Relaxed structures from a DFT study of interstitial O in amorphous In-Ga-Zn oxide (In:Ga:Zn = 3:1:1)

They can include metastable forms and reference structures, such as a clean host or a free molecule. Learned potentials proposed many of the starting structures, and made any amorphous part.

A periodic cell (Ga14In42O99Zn14), relaxed in r2SCAN:
169
Lattice="12.9138 0 0 0 12.9138 0 0 0 12.9138" pbc="T T T"
In 5.054 7.263 0.024
In 4.846 10.607 0.095
O 3.761 12.438 0.221
O 11.316 1.784 0.407
O 4.074 2.413 0.41
Ga 5.142 0.756 0.473
Ga 9.414 1.433 0.477
O 8.729 9.688 0.528
O 1.122 5.988 0.604
In 2.013 2.445 0.74
O 11.677 8.39 0.663
Zn 2.456 8.837 0.908
O 11.309 4.875 1.038
In 12.873 12.818 1.013
O 8.594 6.051 1.147
O 1.014 10.9 1.138
O 5.981 5.202 1.175
O 6.402 11.8 1.215
Ga 2.813 5.796 1.255
O 6.229 8.355 1.5
Ga 11.813 3.084 1.706
O 3.692 7.303 1.711
Ga 12.556 9.723 1.7
O 11.313 11.292 1.677
O 6.15 1.562 1.751
In 12.431 6.673 1.755
O 3.794 10.05 1.865
O 1.85 0.657 2.029
O 0.673 3.242 2.081
In 5.187 3.462 2.081
O 1.079 8.381 2.128
O 8.977 1.111 2.209
O 3.156 4.288 2.196
In 7.473 10.067 2.17
In 2.653 11.693 2.283
Ga 7.318 0.234 2.475
In 7.078 6.587 2.593
O 12.115 0.724 2.853
In 9.765 5.016 2.854
In 4.672 8.615 3.134
O 8.375 11.658 3.139
O 10.819 3.279 3.222
In 10.313 12.551 3.218
O 8.346 8.411 3.324
O 12.03 9.264 3.431
O 11.015 6.625 3.498
O 0.786 6.13 3.634
O 7.903 5.008 3.652
In 1.844 4.231 3.874
Ga 1.433 7.894 3.885
In 0.962 0.844 3.962
O 6.094 9.97 3.968
O 4.054 11.904 3.954
O 5.33 3.394 4.087
O 5.835 7.144 4.135
O 1.163 11.536 4.091
In 10.225 8.616 4.157
O 6.7 0.632 4.268
O 3.17 7.926 4.42
O 2.376 2.313 4.521
Zn 4.371 1.866 4.724
O 10.758 10.953 4.747
O 3.413 0.057 4.774
Ga 12.622 10.457 4.834
O 10.01 0.825 4.999
In 6.027 11.763 5.033
Zn 6.809 4.27 5.05
Zn 8.201 1.423 5.182
O 0.166 3.84 5.249
In 12.138 5.737 5.188
In 11.255 2.555 5.253
O 0.681 8.787 5.32
In 7.316 8.775 5.299
O 10.417 4.607 5.556
In 4.361 6.627 5.603
O 2.96 4.889 5.67
O 0.019 1.227 5.891
O 9.252 8.238 5.973
In 2.238 11.503 5.978
O 8.074 3.15 6.133
O 7.712 10.896 6.162
Zn 1.377 2.617 6.263
In 9.72 11.812 6.329
O 5.74 5.248 6.428
O 5.083 1.95 6.549
O 0.106 11.147 6.549
O 5.813 8.1 6.627
O 2.862 9.742 6.72
O 0.334 6.534 6.754
Ga 1.621 8.327 6.897
O 4.976 11.746 6.862
Ga 9.498 4.333 7.135
O 8.282 0.491 7.19
In 4.324 3.88 7.202
Zn 1.835 5.328 7.277
O 3.036 7.112 7.288
O 2.67 2.513 7.613
O 10.684 2.783 7.589
Zn 6.783 6.619 7.636
In 4.697 9.659 7.58
O 2.126 12.712 7.639
O 10.845 0.015 7.732
In 6.95 2.182 7.655
In 0.037 0.143 7.819
In 3.963 0.655 7.895
Zn 9.448 8.702 7.91
O 10.349 10.37 7.851
O 8.221 5.34 7.962
Zn 12.308 10.001 8.033
In 7.037 11.851 8.101
Ga 9.74 1.326 8.458
O 10.834 5.18 8.509
O 0.671 8.632 8.456
O 5.873 0.584 8.83
O 5.697 3.396 8.817
O 0.559 4.541 8.781
O 3.241 4.871 8.768
In 12.53 6.635 8.768
O 6.283 10.112 8.761
Ga 11.844 3.604 8.962
O 8.022 7.878 8.954
Ga 3.726 6.726 9.055
O 8.398 2.388 9.174
O 10.888 7.865 9.171
O 0.11 1.91 9.283
O 5.58 6.511 9.313
O 4.132 8.685 9.4
O 12.549 11.527 9.363
In 2.018 3.029 9.537
In 9.327 6.328 9.589
In 10.392 11.63 9.643
Zn 6.506 4.861 9.811
O 8.328 11.873 9.758
O 3.454 1.437 10.134
O 2.236 7.051 10.137
In 6.334 8.564 10.106
O 10.411 0.842 10.2
In 5.542 1.957 10.397
In 2.411 9.146 10.495
Zn 9.214 3.094 10.737
O 11.227 3.508 10.8
O 8.246 4.9 10.762
O 2.19 11.305 10.816
O 12.498 6.284 10.97
Ga 0.363 11.141 11.03
O 10.454 10.05 11.074
In 12.097 1.452 11.234
In 11.579 8.267 11.302
Zn 2.705 0.137 11.441
O 0.479 9.323 11.364
O 5.869 3.764 11.489
In 1.522 5.722 11.477
O 2.096 3.701 11.572
O 9.997 6.84 11.641
O 6.276 10.203 11.613
In 7.421 11.929 11.601
O 6.088 0.595 11.818
O 6.787 7.275 11.796
Zn 4.058 3.963 11.976
Zn 11.156 5.156 11.981
O 12.101 12.189 12.023
O 1.071 1.112 12.3
O 3.653 8.906 12.295
O 3.62 5.777 12.44
O 8.707 2.918 12.627
O 9.064 12.679 12.64
In 7.492 4.635 12.709
In 8.581 7.772 12.82
In 10.273 10.997 12.862

A periodic cell (Ga14In42O99Zn14), relaxed in HSE06:
169
Lattice="12.9138 0 0 0 12.9138 0 0 0 12.9138" pbc="T T T"
In 5.036 7.316 0.021
In 4.879 10.644 0.129
O 3.78 12.454 0.205
O 11.304 1.789 0.391
O 4.046 2.43 0.437
Ga 5.128 0.79 0.461
Ga 9.413 1.409 0.46
O 8.759 9.624 0.549
O 1.145 5.996 0.599
In 1.996 2.408 0.733
O 11.712 8.364 0.661
Zn 2.455 8.885 0.948
O 11.325 4.884 1.025
In 12.878 12.779 1.006
O 8.575 6.028 1.135
O 6.002 5.144 1.202
O 1.022 10.871 1.175
Ga 2.83 5.811 1.264
O 6.412 11.768 1.259
O 6.237 8.337 1.513
Ga 11.816 3.089 1.681
In 12.457 6.662 1.75
O 3.686 7.336 1.703
Ga 12.54 9.703 1.716
O 11.311 11.27 1.654
O 6.13 1.548 1.759
O 3.814 10.075 1.891
O 1.836 0.628 2.026
O 0.679 3.235 2.047
In 5.172 3.448 2.109
O 8.971 1.078 2.183
O 3.174 4.331 2.237
O 1.07 8.374 2.157
In 7.498 10.043 2.171
In 2.644 11.683 2.326
Ga 7.316 0.205 2.468
In 7.069 6.566 2.595
O 12.115 0.696 2.825
In 9.768 5.014 2.813
In 4.685 8.61 3.137
O 8.403 11.633 3.118
O 10.824 3.292 3.196
In 10.313 12.546 3.217
O 8.343 8.393 3.34
O 11.026 6.595 3.492
O 11.996 9.269 3.451
O 0.793 6.121 3.634
O 7.939 5.036 3.671
In 1.857 4.227 3.878
Ga 1.443 7.878 3.9
In 0.935 0.841 3.951
O 6.104 9.958 3.976
O 4.056 11.948 3.96
O 5.348 3.363 4.097
O 5.811 7.115 4.113
In 10.223 8.554 4.148
O 1.164 11.547 4.109
O 6.725 0.594 4.262
O 3.181 7.93 4.422
O 2.364 2.294 4.491
O 3.424 0.025 4.816
Zn 4.351 1.867 4.753
Ga 12.617 10.462 4.84
O 10.785 11.008 4.756
O 10.012 0.849 4.98
In 6.028 11.75 5.025
Zn 6.817 4.274 5.05
Zn 8.197 1.418 5.197
In 11.25 2.555 5.234
O 0.17 3.815 5.208
In 12.145 5.697 5.168
O 0.698 8.794 5.317
In 7.333 8.796 5.303
O 10.443 4.571 5.584
In 4.361 6.626 5.597
O 2.963 4.887 5.669
O 0.01 1.225 5.881
O 9.259 8.253 5.965
In 2.216 11.511 6
Zn 1.385 2.596 6.243
O 8.061 3.149 6.151
O 7.726 10.906 6.153
In 9.725 11.812 6.329
O 5.726 5.254 6.428
O 5.071 1.963 6.573
O 5.825 8.113 6.605
O 0.114 11.147 6.556
O 0.303 6.502 6.734
O 2.866 9.77 6.745
Ga 1.63 8.351 6.897
O 5.01 11.744 6.863
Ga 9.5 4.32 7.15
O 8.272 0.498 7.186
In 4.323 3.896 7.218
Zn 1.833 5.347 7.27
O 3.036 7.131 7.28
O 2.663 2.539 7.614
O 10.671 2.78 7.624
Zn 6.776 6.618 7.641
In 4.711 9.66 7.57
O 2.119 12.751 7.626
O 10.838 0.018 7.72
In 6.947 2.187 7.669
In 0.022 0.149 7.818
In 3.957 0.671 7.896
Zn 9.45 8.7 7.914
O 10.345 10.375 7.852
O 8.232 5.348 7.961
Zn 12.308 10.001 8.031
In 7.026 11.861 8.076
O 0.631 8.589 8.421
Ga 9.733 1.316 8.468
O 10.818 5.174 8.535
In 12.491 6.623 8.734
O 6.298 10.116 8.742
O 5.859 0.587 8.832
O 5.696 3.403 8.821
O 0.543 4.536 8.773
O 3.23 4.899 8.756
Ga 11.835 3.599 8.973
Ga 3.726 6.75 9.05
O 8.018 7.88 8.965
O 8.386 2.363 9.193
O 10.871 7.852 9.176
O 0.109 1.907 9.294
O 5.573 6.527 9.308
O 4.14 8.716 9.395
O 12.542 11.533 9.35
In 2.002 3.044 9.528
In 9.309 6.329 9.593
In 10.39 11.62 9.634
O 8.331 11.882 9.718
Zn 6.476 4.875 9.838
O 3.449 1.45 10.126
In 6.337 8.596 10.1
O 10.427 0.812 10.192
O 2.298 7.085 10.194
In 5.522 1.963 10.385
In 2.455 9.169 10.541
Zn 9.2 3.119 10.732
O 11.216 3.498 10.802
O 8.221 4.92 10.791
O 2.176 11.306 10.804
O 12.516 6.293 10.948
Ga 0.35 11.13 11.009
O 10.487 10.062 11.077
In 12.09 1.439 11.233
In 11.589 8.263 11.293
O 0.485 9.318 11.329
Zn 2.703 0.131 11.428
O 2.099 3.73 11.545
O 5.849 3.749 11.49
In 1.532 5.744 11.477
In 7.411 11.975 11.535
O 10.003 6.847 11.632
O 6.273 10.261 11.607
O 6.093 0.628 11.82
O 6.756 7.339 11.793
Zn 4.046 3.977 11.999
Zn 11.175 5.166 11.963
O 12.119 12.184 12.026
O 1.066 1.111 12.293
O 3.672 8.958 12.326
O 3.648 5.794 12.464
O 8.691 2.89 12.619
O 9.05 12.656 12.613
In 7.472 4.578 12.727
In 8.566 7.733 12.805
In 10.245 10.979 12.864

A periodic cell (Ga14In42O99Zn14, charge -1, net moment 1 μB), relaxed in r2SCAN:
169
Lattice="12.9138 0 0 0 12.9138 0 0 0 12.9138" pbc="T T T"
In 5.011 7.397 0.032
In 4.783 10.726 0.016
O 3.832 12.581 0.017
O 11.28 1.847 0.339
Ga 5.219 0.818 0.433
Ga 9.41 1.473 0.44
O 4.093 2.484 0.44
O 8.742 9.721 0.459
O 1.137 5.934 0.646
O 11.694 8.372 0.709
In 2.048 2.392 0.766
Zn 2.399 9.072 0.954
In 0.138 12.683 0.994
O 11.324 4.836 1.077
O 8.571 6.064 1.121
O 6.43 11.893 1.107
O 5.973 5.224 1.193
Ga 2.835 5.894 1.316
O 1.135 10.783 1.294
O 6.259 8.384 1.484
O 6.187 1.621 1.747
O 3.682 7.435 1.727
O 11.415 11.273 1.701
Ga 11.841 2.875 1.82
In 12.454 6.626 1.781
Ga 12.578 9.665 1.78
O 3.869 10.206 1.829
O 1.881 0.559 2.036
O 0.719 3.162 2.147
In 5.194 3.501 2.106
In 7.473 10.106 2.095
O 9.004 1.206 2.193
O 1.082 8.319 2.18
O 3.189 4.383 2.262
Ga 7.359 0.278 2.447
In 7.068 6.633 2.594
O 12.087 0.859 2.671
In 9.772 4.998 2.727
In 2.754 11.677 2.736
O 8.464 11.691 2.953
In 4.63 8.764 3.184
In 10.335 12.608 3.17
O 10.855 3.318 3.292
O 8.352 8.448 3.283
O 11.008 6.592 3.498
O 12.045 9.228 3.536
O 7.941 5.053 3.637
O 0.802 6.116 3.683
In 0.858 0.943 3.903
In 1.901 4.184 3.914
Ga 1.436 7.886 3.948
O 6.166 10.085 3.868
O 4.115 12.774 3.992
O 5.347 3.378 4.11
O 5.846 7.261 4.128
In 10.204 8.549 4.146
O 1.008 11.709 4.17
O 6.796 0.588 4.253
O 3.185 7.879 4.439
O 2.436 2.185 4.528
O 3.515 10.552 4.541
Zn 4.47 1.715 4.59
O 10.717 11.013 4.709
Ga 12.547 10.512 4.866
O 10.027 0.836 4.976
Zn 6.853 4.271 5.021
In 5.782 11.812 4.974
Zn 8.223 1.43 5.168
In 12.156 5.689 5.168
In 11.222 2.588 5.323
O 0.228 3.813 5.263
In 7.288 8.877 5.265
O 0.848 8.919 5.372
O 10.445 4.614 5.641
In 4.394 6.636 5.594
O 2.988 4.881 5.667
O 12.848 1.244 5.857
O 9.203 8.27 5.96
In 2.183 11.258 6.018
O 8.09 3.151 6.133
O 7.633 10.954 6.128
Zn 1.4 2.497 6.26
In 9.664 11.821 6.303
O 5.767 5.256 6.39
O 5.07 1.895 6.477
O 5.79 8.149 6.609
O 0.016 11.104 6.601
O 0.329 6.54 6.739
O 4.874 11.742 6.875
Ga 1.573 8.287 7.014
In 4.334 3.854 7.121
O 8.285 0.494 7.201
Ga 9.487 4.331 7.189
Zn 1.834 5.32 7.258
O 3.047 7.114 7.289
O 2.074 12.836 7.329
O 2.643 9.804 7.376
In 6.935 2.152 7.62
O 2.683 2.529 7.606
O 10.677 2.767 7.614
Zn 6.778 6.652 7.615
In 4.649 9.643 7.61
O 10.814 0.004 7.72
In 0 0.115 7.77
O 10.277 10.372 7.845
In 3.928 0.647 7.854
Zn 9.404 8.693 7.902
O 8.2 5.354 7.974
Zn 12.223 9.948 8.057
In 7.015 11.849 8.086
Ga 9.723 1.315 8.473
O 0.514 8.535 8.516
O 10.801 5.152 8.557
O 3.244 4.858 8.723
O 6.261 10.118 8.745
O 5.85 0.58 8.799
O 5.686 3.382 8.753
O 0.536 4.539 8.759
In 12.47 6.587 8.776
Ga 11.842 3.574 8.979
O 7.99 7.885 8.956
Ga 3.742 6.695 9.056
O 8.389 2.409 9.158
O 10.827 7.846 9.183
O 0.118 1.897 9.284
O 5.592 6.476 9.265
O 12.518 11.517 9.337
In 2.027 3.065 9.521
O 4.195 8.626 9.477
In 9.298 6.343 9.617
In 10.355 11.624 9.636
Zn 6.517 4.841 9.745
O 8.297 11.869 9.772
O 3.443 1.431 10.056
O 2.241 7.04 10.127
In 6.325 8.583 10.112
O 10.419 0.825 10.202
In 5.52 1.972 10.355
In 2.428 9.144 10.469
Zn 9.196 3.119 10.731
O 2.173 11.312 10.745
O 11.218 3.498 10.803
O 8.223 4.915 10.756
O 12.493 6.267 11.001
Ga 0.351 11.11 10.974
O 10.527 10.071 11.087
In 12.099 1.45 11.253
In 11.588 8.251 11.328
Zn 2.703 0.154 11.371
O 5.832 3.798 11.435
O 0.499 9.31 11.379
In 1.534 5.752 11.517
O 2.121 3.727 11.551
O 6.262 10.232 11.607
O 9.993 6.844 11.667
In 7.436 11.949 11.654
O 6.234 0.736 11.804
O 6.751 7.288 11.793
Zn 4.056 4.029 12.007
Zn 11.161 5.127 12.03
O 12.167 12.167 12.046
O 1.092 1.118 12.3
O 3.599 8.992 12.307
O 3.621 5.845 12.485
O 8.666 2.952 12.609
O 9.122 12.689 12.642
In 7.433 4.66 12.686
In 8.546 7.787 12.812
In 10.331 11.012 12.888

A periodic cell (Ga14In42O99Zn14, charge -1, net moment 1 μB), relaxed in HSE06:
169
Lattice="12.9138 0 0 0 12.9138 0 0 0 12.9138" pbc="T T T"
In 4.994 7.421 0.031
O 3.85 12.578 0.014
In 4.819 10.74 0.071
O 11.262 1.82 0.342
Ga 5.226 0.816 0.438
Ga 9.394 1.442 0.417
O 4.069 2.476 0.465
O 8.762 9.668 0.494
O 1.158 5.965 0.624
O 11.714 8.381 0.697
In 2.041 2.342 0.782
Zn 2.396 9.075 0.997
In 0.147 12.636 0.981
O 11.3 4.954 1.055
O 8.534 6.061 1.087
O 5.989 5.175 1.212
O 6.402 11.888 1.174
Ga 2.842 5.886 1.312
O 1.124 10.761 1.326
O 6.244 8.377 1.498
O 6.191 1.623 1.741
O 3.661 7.444 1.719
O 11.406 11.287 1.68
In 12.468 6.632 1.756
Ga 12.55 9.66 1.801
Ga 11.857 2.693 1.895
O 3.867 10.205 1.867
O 1.857 0.523 2.043
O 0.714 3.147 2.113
In 5.183 3.484 2.118
In 7.487 10.086 2.106
O 9.005 1.164 2.167
O 1.049 8.317 2.215
O 3.194 4.396 2.283
Ga 7.352 0.255 2.449
In 7.076 6.608 2.593
O 12.1 0.842 2.681
In 9.803 4.992 2.653
In 2.757 11.673 2.758
O 8.473 11.668 2.943
In 4.66 8.727 3.167
In 10.321 12.603 3.184
O 10.864 3.32 3.274
O 8.338 8.425 3.299
O 11.03 6.56 3.505
O 11.966 9.261 3.55
O 8.003 5.063 3.623
O 0.822 6.097 3.68
In 0.867 0.912 3.926
In 1.91 4.175 3.915
O 6.164 10.066 3.882
Ga 1.457 7.858 3.956
O 4.11 12.772 3.994
O 5.375 3.364 4.104
O 5.835 7.215 4.107
In 10.192 8.438 4.136
O 1.02 11.699 4.184
O 6.806 0.559 4.251
O 3.204 7.9 4.439
O 2.426 2.175 4.512
Zn 4.477 1.719 4.609
O 3.534 10.616 4.589
O 10.766 11.132 4.732
Ga 12.539 10.515 4.872
O 10.017 0.884 4.957
Zn 6.874 4.289 5.004
In 5.771 11.805 4.957
In 12.176 5.654 5.149
Zn 8.207 1.437 5.183
O 0.234 3.787 5.231
In 11.22 2.587 5.328
In 7.302 8.9 5.273
O 0.832 8.896 5.356
In 4.394 6.638 5.587
O 10.482 4.589 5.671
O 2.995 4.878 5.663
O 12.849 1.24 5.861
O 9.205 8.283 5.952
In 2.166 11.275 6.046
O 7.652 10.962 6.125
O 8.078 3.163 6.151
Zn 1.412 2.49 6.25
In 9.666 11.833 6.314
O 5.76 5.265 6.383
O 5.069 1.917 6.496
O 5.797 8.169 6.589
O 0.038 11.097 6.605
O 0.312 6.506 6.724
O 4.91 11.759 6.878
Ga 1.576 8.293 6.999
In 4.338 3.872 7.132
O 8.278 0.512 7.194
Ga 9.496 4.331 7.202
Zn 1.837 5.33 7.252
O 3.045 7.123 7.279
O 2.661 9.797 7.344
O 2.079 12.852 7.341
In 6.94 2.172 7.638
O 2.685 2.545 7.609
O 10.674 2.768 7.644
Zn 6.768 6.651 7.618
In 4.659 9.653 7.602
O 10.813 0.013 7.714
In 12.908 0.117 7.772
O 10.282 10.38 7.841
In 3.933 0.667 7.851
Zn 9.405 8.699 7.903
O 8.22 5.376 7.968
In 6.998 11.867 8.047
Zn 12.228 9.945 8.055
Ga 9.722 1.311 8.487
O 0.492 8.501 8.473
O 10.787 5.146 8.587
O 3.237 4.877 8.711
In 12.44 6.578 8.747
O 6.254 10.148 8.742
O 5.847 0.594 8.799
O 5.686 3.391 8.763
O 0.523 4.534 8.758
Ga 11.838 3.571 8.998
Ga 3.738 6.714 9.047
O 7.979 7.902 8.964
O 8.388 2.395 9.176
O 10.816 7.84 9.169
O 0.119 1.894 9.3
O 5.581 6.49 9.257
O 12.517 11.521 9.323
In 2.017 3.073 9.511
O 4.2 8.655 9.471
In 9.278 6.355 9.614
In 10.361 11.618 9.627
O 8.308 11.888 9.709
Zn 6.479 4.859 9.782
O 3.441 1.438 10.052
In 6.321 8.624 10.104
O 10.438 0.8 10.2
O 2.293 7.068 10.174
In 5.501 1.977 10.35
In 2.468 9.16 10.52
Zn 9.192 3.155 10.726
O 2.165 11.309 10.741
O 11.214 3.492 10.815
O 8.197 4.941 10.78
O 12.502 6.286 10.976
Ga 0.345 11.104 10.955
O 10.534 10.086 11.089
In 12.097 1.442 11.26
In 11.59 8.259 11.311
O 0.499 9.307 11.332
Zn 2.715 0.142 11.365
O 5.814 3.78 11.445
O 2.122 3.752 11.515
In 1.534 5.762 11.505
O 9.986 6.876 11.637
O 6.263 10.292 11.609
In 7.425 11.993 11.554
O 6.223 0.745 11.797
O 6.714 7.365 11.785
Zn 4.039 4.023 12.029
Zn 11.171 5.156 12.019
O 12.181 12.158 12.042
O 1.088 1.11 12.307
O 3.619 9.029 12.341
O 3.648 5.846 12.501
O 8.656 2.928 12.6
O 9.088 12.661 12.611
In 7.42 4.609 12.703
In 8.528 7.767 12.783
In 10.299 10.998 12.892

A periodic cell (Ga14In42O99Zn14, charge -1, net moment 1 μB), relaxed in HSE06:
169
Lattice="12.9138 0 0 0 12.9138 0 0 0 12.9138" pbc="T T T"
In 4.996 7.436 0.029
O 3.856 12.592 -0.001
In 4.82 10.752 0.068
O 11.269 1.847 0.327
Ga 5.218 0.84 0.425
Ga 9.408 1.451 0.421
O 4.067 2.491 0.467
O 8.767 9.661 0.491
O 1.158 5.954 0.631
O 11.716 8.35 0.707
In 2.041 2.331 0.773
Zn 2.397 9.093 0.997
In 0.132 12.646 0.993
O 11.335 4.851 1.067
O 8.557 6.048 1.107
O 6 5.175 1.214
O 6.423 11.881 1.159
Ga 2.848 5.898 1.317
O 1.119 10.764 1.329
O 6.25 8.378 1.501
O 6.181 1.62 1.744
O 3.665 7.46 1.715
O 11.402 11.264 1.678
Ga 11.851 2.864 1.804
In 12.475 6.616 1.77
Ga 12.551 9.651 1.799
O 3.872 10.222 1.864
O 1.867 0.526 2.035
O 0.73 3.157 2.107
In 5.184 3.49 2.126
In 7.494 10.09 2.106
O 8.998 1.177 2.165
O 1.056 8.316 2.213
O 3.212 4.423 2.301
Ga 7.355 0.255 2.44
In 7.071 6.615 2.594
O 12.095 0.843 2.655
In 9.782 4.987 2.699
In 2.753 11.677 2.77
O 8.484 11.674 2.938
In 4.655 8.74 3.171
In 10.332 12.62 3.176
O 10.864 3.319 3.267
O 8.342 8.428 3.298
O 11.025 6.558 3.492
O 7.977 5.07 3.642
O 11.979 9.252 3.555
O 0.811 6.1 3.68
In 0.845 0.93 3.9
In 1.915 4.179 3.917
O 6.166 10.075 3.882
Ga 1.45 7.864 3.958
O 5.366 3.351 4.112
O 5.837 7.232 4.113
In 10.194 8.453 4.136
O 4.083 12.74 4.052
O 6.806 0.559 4.243
O 1.025 11.71 4.189
O 3.2 7.883 4.431
O 2.419 2.175 4.502
Zn 4.464 1.702 4.606
O 3.505 10.529 4.583
O 10.768 11.128 4.725
Ga 12.544 10.521 4.87
O 10.015 0.883 4.957
Zn 6.857 4.281 5.016
In 5.787 11.811 4.968
Zn 8.206 1.437 5.177
O 0.233 3.789 5.228
In 12.174 5.653 5.154
In 11.223 2.586 5.312
In 7.298 8.895 5.271
O 0.836 8.9 5.361
In 4.394 6.642 5.591
O 10.472 4.591 5.655
O 2.993 4.881 5.666
O 12.846 1.24 5.853
O 9.205 8.284 5.951
In 2.176 11.283 6.042
O 8.075 3.16 6.149
O 7.651 10.962 6.126
Zn 1.412 2.481 6.243
In 9.667 11.831 6.307
O 5.754 5.266 6.388
O 5.067 1.913 6.495
O 5.796 8.167 6.594
O 0.042 11.099 6.605
O 0.309 6.508 6.724
O 4.898 11.75 6.875
Ga 1.577 8.301 7.005
In 4.334 3.87 7.131
O 8.278 0.506 7.194
Ga 9.493 4.328 7.194
Zn 1.837 5.333 7.252
O 3.044 7.129 7.282
O 2.078 12.856 7.34
O 2.657 9.807 7.355
In 6.938 2.166 7.635
O 2.682 2.548 7.605
O 10.674 2.768 7.632
Zn 6.768 6.652 7.623
In 4.656 9.651 7.606
O 10.813 0.009 7.709
In 12.906 0.116 7.766
In 3.933 0.665 7.849
O 10.281 10.377 7.842
Zn 9.406 8.696 7.906
O 8.22 5.375 7.965
Zn 12.23 9.95 8.054
In 7.005 11.863 8.058
Ga 9.725 1.312 8.477
O 0.487 8.502 8.475
O 10.789 5.146 8.577
O 3.238 4.88 8.711
In 12.44 6.577 8.748
O 6.26 10.14 8.735
O 5.846 0.589 8.798
O 5.687 3.39 8.76
O 0.523 4.537 8.755
Ga 11.839 3.57 8.987
Ga 3.739 6.716 9.05
O 7.984 7.898 8.969
O 8.39 2.397 9.167
O 10.814 7.834 9.182
O 0.118 1.896 9.292
O 5.582 6.492 9.262
O 12.514 11.523 9.327
In 2.016 3.076 9.507
O 4.203 8.656 9.476
In 9.281 6.347 9.616
In 10.359 11.616 9.627
O 8.306 11.88 9.725
Zn 6.477 4.857 9.782
O 3.441 1.439 10.045
In 6.327 8.626 10.108
O 10.436 0.801 10.191
O 2.292 7.072 10.175
In 5.5 1.977 10.345
In 2.467 9.165 10.52
Zn 9.189 3.148 10.722
O 2.159 11.308 10.741
O 11.212 3.49 10.804
O 8.196 4.938 10.779
O 12.506 6.278 10.982
Ga 0.338 11.102 10.961
O 10.544 10.082 11.091
In 12.097 1.438 11.251
In 11.592 8.249 11.317
O 0.498 9.305 11.341
Zn 2.708 0.143 11.356
O 5.814 3.781 11.444
O 2.127 3.756 11.51
In 1.54 5.765 11.509
O 6.261 10.294 11.606
In 7.427 11.996 11.574
O 9.997 6.852 11.652
O 6.231 0.758 11.797
O 6.724 7.363 11.793
Zn 4.04 4.034 12.028
Zn 11.179 5.136 12.014
O 12.177 12.163 12.046
O 1.089 1.11 12.295
O 3.621 9.039 12.34
O 3.65 5.856 12.504
O 8.659 2.928 12.597
O 9.1 12.669 12.613
In 7.423 4.606 12.704
In 8.54 7.755 12.795
In 10.299 10.998 12.89
